Relaxed structures from a DFT study of an O vacancy near the interface of amorphous Al2O3 on amorphous In3GaZn2O8

They can include metastable forms and reference structures, such as a clean host or a free molecule. Learned potentials proposed many of the starting structures, and made any amorphous part.

A periodic cell (Al104Ga20In60O315Zn40, charge +1, net moment 1 μB), relaxed in HSE06:
539
Lattice="11 11 0 -11 11 0 0 0 26.1985" pbc="T T T"
O -3.464 9.479 0.237
O 0.326 10.072 0.197
O 0.31 21.034 0.209
O 7.538 9.472 0.255
In -2.771 3.526 0.412
In -2.769 14.524 0.421
O -5.47 7.191 0.616
O 5.5 7.174 0.565
In 2.566 3.743 0.708
In 2.583 14.758 0.651
Zn -4.074 11.233 0.804
Zn 6.943 11.238 0.81
Zn -7.397 11.332 0.777
Zn 3.589 11.343 0.763
O -1.757 5.165 1.031
Ga -5.259 5.309 1.047
O -1.767 16.169 1.021
In 3.446 7.471 1.088
O 1.302 7.72 1.121
In -1.624 9.095 1.081
O 5.99 14.192 1.134
Ga -5.272 16.305 1.065
In 3.462 18.462 1.102
O 1.309 18.697 1.137
In -1.617 20.075 1.079
O -4.999 14.185 1.154
O 3.863 5.22 1.43
In 0.092 6.019 1.422
O 3.87 16.223 1.414
In 0.101 16.994 1.415
Zn 0.043 2.394 1.628
Zn 0.06 13.408 1.607
O -1.829 2.246 1.707
O 3.265 9.674 1.736
O -1.812 13.251 1.711
O -7.732 9.663 1.75
Zn 1.328 9.723 1.947
O -7.699 13.019 1.93
O 3.294 13.035 1.912
Zn -9.669 9.695 1.954
O 1.042 3.947 2.287
O 1.045 14.981 2.255
O -1.533 7.488 2.396
O -5.14 11.13 2.428
O 5.861 11.126 2.425
O -1.527 18.478 2.401
O -2.14 10.496 2.584
O 8.861 10.486 2.579
O -10.136 11.774 2.574
O 0.865 11.793 2.573
Zn -2.53 5.722 2.734
O -4.468 16.688 2.749
Zn -2.525 16.724 2.732
O -4.47 5.668 2.753
In -5.644 13.123 2.791
In 5.359 13.122 2.771
O 3.902 7.27 3.138
O -7.084 7.258 3.155
Zn 4.127 5.182 3.434
Zn 4.135 16.168 3.422
Zn -2.123 2.699 3.545
Ga -0.669 11.081 3.509
Ga 10.325 11.066 3.513
Ga -8.656 12.516 3.485
Ga 2.353 12.532 3.478
Zn -2.117 13.697 3.548
O 0.572 6.489 3.598
In -6.74 9.43 3.586
O 0.256 9.435 3.633
In 4.258 9.436 3.575
O 0.579 17.489 3.611
O 0.256 20.424 3.64
O -1.558 4.484 4.026
O -3.835 12.955 3.958
O 7.162 12.952 3.951
O -1.552 15.485 4.022
Ga -0.793 7.726 4.109
Ga -0.786 18.722 4.112
O -4.861 8.928 4.195
O 6.135 8.926 4.188
In -3.739 10.694 4.162
In 7.258 10.694 4.155
O -6.258 14.515 4.189
O 4.739 14.498 4.174
In 0.65 4.423 4.319
Zn 2.313 7.095 4.296
O -7.469 11.333 4.295
O 3.527 11.338 4.285
In 0.657 15.426 4.309
Zn 2.322 18.088 4.304
O -0.96 1.467 4.612
In -4.567 6.901 4.588
In 6.444 6.906 4.592
O -0.961 12.468 4.625
O 2.665 5.262 4.838
O 2.675 16.254 4.835
O 1.777 2.566 4.888
O 1.771 13.573 4.884
O -2.455 7.134 4.991
O -2.449 18.134 4.995
O -8.057 8.687 5.237
O 2.941 8.69 5.229
Zn 1.184 9.482 5.39
Zn 1.186 20.476 5.396
O -2.176 10.165 5.601
O 8.825 10.165 5.59
In -4.679 13.882 5.626
In 6.308 13.88 5.614
O -4.142 4.993 5.681
O -4.129 15.994 5.681
O -0.159 8.088 5.886
O -0.159 19.088 5.896
Zn -6.661 11.498 6.049
O -4.64 11.488 6.003
Zn 4.33 11.501 6.044
O 6.349 11.486 5.994
In -2.039 4.972 6.059
In -2.028 15.97 6.059
In 3.126 3.869 6.214
In 3.111 14.881 6.234
O 0.108 4.852 6.288
O -5.831 6.936 6.269
O 5.169 6.931 6.262
O 0.118 15.849 6.285
Zn 1.168 1.58 6.529
In -1.846 12.037 6.497
In 9.154 12.04 6.484
Zn 1.16 12.59 6.529
O -6.472 13.383 6.61
O 4.513 13.388 6.607
O -2.89 2.94 6.748
In -2.116 8.398 6.834
O -2.88 13.943 6.761
In -2.112 19.4 6.832
O -9.836 10.647 6.879
O 1.163 10.653 6.873
Zn 0.374 6.569 7.067
In -7.109 8.248 7.126
In 3.889 8.244 7.116
Zn 0.378 17.566 7.069
Zn -5.144 5.465 7.313
Zn -5.135 16.466 7.31
O -0.402 2.031 7.486
O -0.403 13.026 7.505
O -1.657 6.409 7.638
O -6.674 10.279 7.607
O 4.322 10.274 7.598
O -1.648 17.408 7.64
O 2.132 2.814 7.748
O 2.122 13.82 7.763
O 1.786 7.756 7.863
O 1.784 18.751 7.872
O -3.819 8.739 7.968
O 7.184 8.731 7.965
In 6.446 10.746 7.998
In -4.551 10.752 8.01
O 4.175 4.702 8.07
O 4.166 15.704 8.082
Ga 0.933 9.463 8.225
Ga 0.933 20.458 8.23
O 8.365 11.546 8.399
O -2.634 11.556 8.42
In -6.99 13.524 8.696
In 4.008 13.519 8.698
O -0.815 9.131 8.787
In 7.777 13.766 8.845
O -0.816 20.135 8.8
O -4.183 4.814 8.921
O -5.036 12.709 8.936
O 5.957 12.702 8.927
In -3.214 13.774 8.861
O -4.174 15.817 8.919
In 0.365 2.997 9.1
In 0.364 13.997 9.118
O -6.626 8.011 9.217
O 4.383 8.006 9.211
Zn -2.362 16.588 9.249
Zn -2.37 5.587 9.251
O -1.569 3.83 9.707
O -1.563 14.839 9.739
Zn 2.254 7.508 9.814
O -9.165 9.634 9.838
O 1.833 9.633 9.835
In 3.968 10.079 9.844
Zn 2.258 18.503 9.824
In -4.451 8.128 9.855
In 6.554 8.128 9.857
In -7.032 10.085 9.852
In 4.793 5.214 10.031
O -7.708 12.046 9.975
O 3.289 12.036 9.968
In 4.8 16.209 10.046
O -4.922 10.153 10.19
O 6.077 10.153 10.177
In -1.736 11.1 10.213
In 9.27 11.083 10.19
O -0.113 1.295 10.331
Ga -0.869 8.059 10.34
Ga -0.863 19.054 10.348
O 1.788 3.768 10.38
O -2.513 7.194 10.408
O -0.114 12.305 10.36
O 1.768 14.768 10.418
O -2.509 18.189 10.414
O 0.505 6.918 10.635
Zn -9.46 11.433 10.654
Zn 1.542 11.434 10.661
O -6.406 14.266 10.709
O 4.588 14.257 10.707
O 0.509 17.915 10.654
Zn 5.947 12.648 10.923
Zn -5.051 12.669 10.93
O -3.029 12.699 10.916
O 7.965 12.674 10.884
O 3.189 6.319 11.043
O -5.016 6.513 11.136
O 5.993 6.497 11.132
O 3.188 17.315 11.059
O -1.171 9.519 11.525
O -1.174 20.51 11.53
Ga -8.042 13.815 11.553
Ga 2.961 13.82 11.572
In 1.389 5.335 11.834
In -1.801 2.98 11.867
In -1.776 13.986 11.909
In 1.392 16.337 11.871
O -7.281 9.527 12.008
O 3.728 9.518 12.011
Zn -3.162 6.427 12.162
Zn -3.156 17.422 12.16
In -6.539 7.476 12.299
In 4.474 7.469 12.283
O -8.899 12.343 12.3
O 2.108 12.343 12.305
O -0.173 4.002 12.422
O -0.186 15.038 12.51
O -3.053 4.558 12.618
O 6.224 8.528 12.726
O -5.656 12.202 12.682
O 5.358 12.21 12.69
O -3.032 15.572 12.694
O 2.87 4.138 12.829
O -4.793 8.53 12.752
Zn -5.472 10.318 12.754
Zn 5.522 10.322 12.773
O 2.895 15.141 12.849
O -0.977 1.414 13.302
Ga -1.084 8.976 13.309
O -0.956 12.435 13.336
Ga -1.074 19.962 13.308
O -2.318 7.603 13.516
O -2.299 18.573 13.529
Ga 0.84 1.459 13.587
Ga 0.87 12.445 13.617
O 0.616 8.389 13.749
In 2.466 9.428 13.652
In -8.529 9.473 13.663
O 0.63 19.403 13.758
O 0.864 5.683 14.001
O 3.411 7.51 14.005
O 0.917 16.685 14.045
O 3.397 18.555 14.021
Al -0.059 4.229 14.144
Ga -5.104 12.967 14.222
Ga 5.914 13.034 14.204
O -5.395 14.828 14.248
O 5.687 14.875 14.247
Al 0.02 15.216 14.234
Al -3.48 4.217 14.293
Al -3.625 15.181 14.286
Zn 3.777 4.442 14.395
Zn 3.859 15.453 14.383
O -3.306 13.423 14.486
O 7.716 13.416 14.462
In -3.873 8.543 14.61
In 7.142 8.535 14.585
O 1.367 10.943 14.56
O -9.644 10.983 14.57
O 0.933 2.901 14.727
O -4.633 10.504 14.682
O 6.36 10.46 14.679
O -1.57 9.948 14.832
O 9.413 9.935 14.824
O 1.014 13.872 14.76
O -1.559 4.492 15.044
Al 0.728 7.091 14.955
Al 0.778 18.111 14.97
In -1.829 12.099 15.228
In 9.147 12.085 15.204
O -1.383 15.429 15.31
O -3.721 5.701 15.367
O -3.683 16.611 15.418
O -7.932 9.409 15.739
O 3.071 9.356 15.726
Al 3.625 7.611 15.845
O 4.043 5.765 15.917
O -0.81 7.258 15.872
O 5.647 7.649 15.944
Al -7.351 7.657 15.861
O 5.277 12.575 15.935
O 4.067 16.788 15.896
O -0.773 18.272 15.873
Al -2.033 5.962 15.959
O -5.373 7.702 15.959
O -5.758 12.567 15.953
Al -1.995 16.982 15.996
O 1.909 6.87 16.216
O 1.942 17.902 16.246
O 3.005 3.539 16.272
Al -1.234 8.972 16.31
Al 1.838 10.511 16.259
Al -9.173 10.556 16.271
Al -4.832 11.078 16.315
Al 6.159 11.067 16.295
O 3.066 14.532 16.286
Al -1.226 19.975 16.304
Al 5.756 5.846 16.402
Al -5.224 5.873 16.404
Al 1.202 2.654 16.479
Al 1.305 13.632 16.527
O 8.09 8.449 16.618
O -2.928 8.514 16.634
O -0.621 2.076 16.677
Al 2.363 5.195 16.717
O -0.545 13.049 16.698
Al 2.432 16.208 16.691
O -3.153 11.44 16.793
O 7.84 11.399 16.794
O 0.303 9.713 16.935
O 2.129 12.12 16.865
O -8.952 12.177 16.89
Al -6.461 13.884 16.946
O 0.285 20.751 16.938
Al 4.58 13.87 16.966
O 0.74 15.33 17.037
O 0.647 4.313 17.058
Al -1.149 14.653 17.227
O -5.255 15.184 17.21
O 5.747 15.201 17.231
Al -1.236 3.581 17.403
O 5.497 9.839 17.379
O -5.496 9.876 17.414
O -2.113 5.167 17.542
Al -4.468 8.295 17.502
Al 6.537 8.29 17.459
O -2.047 16.234 17.621
O -2.909 13.945 17.774
O 8.033 13.895 17.839
O 3.862 7.732 17.874
O -7.142 7.789 17.868
O -4.378 6.433 17.974
O -4.364 17.388 17.991
Al -3.735 4.474 18.124
Al -3.699 15.496 18.051
O 2.6 10.245 18.225
O -8.421 10.309 18.227
Al -6.927 9.444 18.337
Al 4.09 9.391 18.337
Al 7.91 12.238 18.344
Al -3.065 12.296 18.328
O 2.611 16.324 18.444
O 2.529 5.307 18.469
O 4.236 13.037 18.46
O -6.804 13.093 18.459
Al 0.842 9.624 18.674
Al 2.581 12.122 18.699
Al -8.45 12.186 18.712
Al 0.825 20.656 18.671
O 1.484 13.574 18.756
O 1.411 2.585 18.854
Al 2.705 17.992 18.936
Al 2.709 6.963 18.968
Al 1.171 15.376 19.035
Al 1.071 4.383 19.086
O -0.726 14.525 19.088
O -0.814 3.511 19.195
O 1.333 8.008 19.188
O 6.809 8.58 19.218
O 6.464 11.614 19.161
O -4.525 11.703 19.15
O 1.333 19.05 19.165
O -4.203 8.578 19.256
O -0.848 9.119 19.272
O -1.664 11.93 19.343
O -0.877 20.091 19.264
O 9.313 11.904 19.369
O 0.13 16.807 19.417
O 0.018 5.777 19.454
O 0.787 11.224 19.533
Al -0.088 12.872 19.462
Al -0.132 1.869 19.563
O -10.263 11.209 19.591
Al -3.812 6.846 19.701
Al -3.809 17.91 19.673
Al -1.426 16.047 19.813
O -3.524 4.773 19.879
Al -0.36 7.464 19.91
Al -0.319 18.469 19.887
Al -1.59 5.068 19.959
O -2.099 6.838 20.031
Al -5.922 12.63 19.959
Al 5.077 12.565 19.98
O -2.117 17.721 19.979
O -6.493 9.435 20.131
O 4.525 9.362 20.134
Al -1.534 10.398 20.239
Al 6.359 10.035 20.274
Al -4.646 10.057 20.27
Al 9.473 10.372 20.258
O 3.354 11.889 20.393
O -7.659 11.956 20.394
O 3.415 17.825 20.54
O 3.453 6.755 20.566
O 5.963 6.301 20.819
O 1.783 4.34 20.929
O -5.085 6.439 20.89
O 1.84 15.329 20.873
O 7.955 10.216 21.049
O -3.051 10.267 21.039
O 5.902 13.855 20.983
O -5.086 13.957 20.972
O 0.442 12.941 21.217
O 0.397 1.911 21.308
Al -6.201 7.819 21.294
Al 4.817 7.766 21.304
Al 6.114 15.671 21.329
Al 0.929 11.23 21.44
O 5.56 11.374 21.382
O -5.446 11.467 21.36
O 2.04 9.854 21.534
Al 3.766 10.485 21.476
Al -7.225 10.559 21.455
Al -10.088 11.198 21.478
O -1.223 15.658 21.541
O -1.187 4.66 21.638
O 0.106 7.468 21.626
O -8.929 9.865 21.56
Al -5.113 15.665 21.563
Al 2.926 16.529 21.622
O 0.104 18.46 21.604
Al 2.848 5.536 21.675
O 10.378 10.402 21.747
O -0.617 10.453 21.721
O 6.188 8.74 21.927
O -4.88 8.871 21.948
Al 1.311 3.119 22.112
Al 1.348 14.127 22.063
O 4.34 15.605 22.202
O 4.224 4.584 22.309
Al -4.508 12.726 22.328
Al 6.496 12.696 22.317
Al 1.644 8.211 22.39
Al 1.673 19.172 22.386
Al 0.054 5.799 22.531
Al 0.06 16.779 22.474
O -7.416 8.261 22.59
O 3.599 8.323 22.556
Al -3.482 9.638 22.629
Al 7.525 9.594 22.642
O -2.859 13.349 22.693
O 8.149 13.319 22.708
O -3.852 4.875 22.843
O 1.828 6.369 22.822
O 1.831 17.311 22.765
O -3.882 15.881 22.873
Al -2.206 4.138 22.995
O -8.323 13.397 23.048
O 2.727 13.463 23.011
Al -2.2 15.172 22.956
O -7.041 10.942 23.27
O 3.948 10.945 23.277
O 0.555 15.066 23.288
O 0.61 4.093 23.357
O -2.073 8.945 23.449
Al -0.601 10.04 23.413
O -10.04 11.389 23.45
O 0.988 11.464 23.404
Al -0.586 21.006 23.445
O -4.031 11.127 23.533
O 6.983 11.091 23.538
Al 4.124 14.428 23.513
O -2.065 19.915 23.471
Al -6.963 14.368 23.593
O -1.258 5.924 23.749
O -5.465 13.439 23.686
O 5.553 13.393 23.689
O -1.284 16.9 23.678
O 0.696 8.856 23.853
Al -8.405 11.815 23.883
Al 2.619 11.893 23.86
O 0.7 19.792 23.854
O 4.992 6.492 23.981
O -6.044 6.434 24.104
Al -4.489 5.782 24.245
Al -6.904 7.903 24.218
Al 4.1 7.94 24.192
Al -5.621 10.808 24.333
Al 5.376 10.831 24.333
Al -2.438 12.598 24.265
Al 8.55 12.553 24.274
Al -4.491 16.799 24.285
Al -1.816 7.424 24.399
Al -1.802 18.39 24.399
O -1.196 11.359 24.546
O -1.669 3.373 24.612
O 9.793 11.326 24.581
O -1.684 14.395 24.596
O -3.503 7.151 24.826
O -5.669 9.11 24.808
O 5.345 9.123 24.795
Al 0.061 14.823 24.947
O -3.485 18.139 24.865
Al 0.065 3.823 24.991
O 2.771 8.053 25.325
Al 0.51 11.598 25.342
O 3.991 14.396 25.297
O 2.771 19.038 25.349
Al 0.495 0.575 25.379
O -7.036 14.367 25.354
O 2.325 11.613 25.532
O -4.414 4.65 25.6
Al 0.966 8.425 25.611
O -8.683 11.561 25.558
O -3.562 12.816 25.633
O 7.437 12.799 25.641
Al -5.336 13.584 25.606
Al 5.659 13.576 25.592
O -4.46 15.644 25.61
Al 0.973 19.385 25.619
O -0.793 7.801 25.774
Al -4.505 8.233 25.819
Al 6.496 8.242 25.821
O -5.832 11.765 25.817
O 5.164 11.765 25.827
O 0.423 13.312 25.84
O -0.78 18.748 25.777
O 0.434 2.297 25.863
O 1.006 4.917 26
O 1.005 15.92 25.951
